Relaxed point defects in BaY2O2 (I4/mmm)

Each is one defect in a periodic cell, named by the atoms that it adds and removes. Nearby atoms may have rearranged, and its site needn't be the most stable one. Unless it was free, the lattice is the bulk crystal's, which may come from another functional.

One O vacancy (Ba10O19Y20), relaxed in r2SCAN+rVV10:
49
Lattice="5.9418 -1.9806 -9.1607 1.9806 -9.903 9.1607 1.9806 -29.709 9.1607" pbc="T T T"
O 5.944 -11.879 -4.587
O 5.943 -7.919 -4.59
Y 5.941 -13.863 -3.553
Y 5.942 -9.9 -3.548
Ba 7.928 -28.153 0.044
Ba 7.908 -24.193 -0.002
Ba 3.976 -15.408 0
Ba 7.915 -12.294 0.026
Ba 3.937 -11.454 -0.003
Ba 3.959 -7.498 -0.002
Y 5.91 -29.717 3.522
Y 5.947 -25.76 3.548
Y 5.943 -21.787 3.548
Y 5.94 -17.827 3.55
Y 1.981 -13.866 3.547
Y 5.941 -13.863 3.551
Y 1.983 -9.903 3.553
Y 1.985 -5.943 3.551
O 7.922 -33.669 4.559
O 5.961 -31.677 4.592
O 5.969 -27.763 4.588
O 3.969 -25.76 4.575
O 7.924 -25.743 4.559
O 5.941 -23.773 4.581
O 3.957 -21.787 4.567
O 5.941 -19.811 4.589
O 3.962 -17.831 4.583
O 1.96 -15.863 4.585
O 5.94 -15.849 4.59
O 3.96 -13.871 4.576
O 1.982 -11.882 4.589
O 3.961 -9.91 4.591
O 1.983 -7.919 4.592
Y 7.923 -35.648 5.606
Y 7.922 -31.724 5.643
Y 3.97 -27.736 5.614
Y 7.924 -27.693 5.639
Y 3.963 -23.769 5.604
Y 3.955 -19.805 5.608
Y 3.955 -15.851 5.611
Y 3.965 -11.887 5.615
Ba 5.953 -29.286 9.129
Ba 1.981 -18.239 9.125
Ba 5.936 -33.257 9.171
Ba 1.983 -14.267 9.165
Y 3.955 -31.679 12.707
Y 3.991 -27.724 12.679
O 3.964 -33.665 13.743
O 3.934 -29.68 13.75
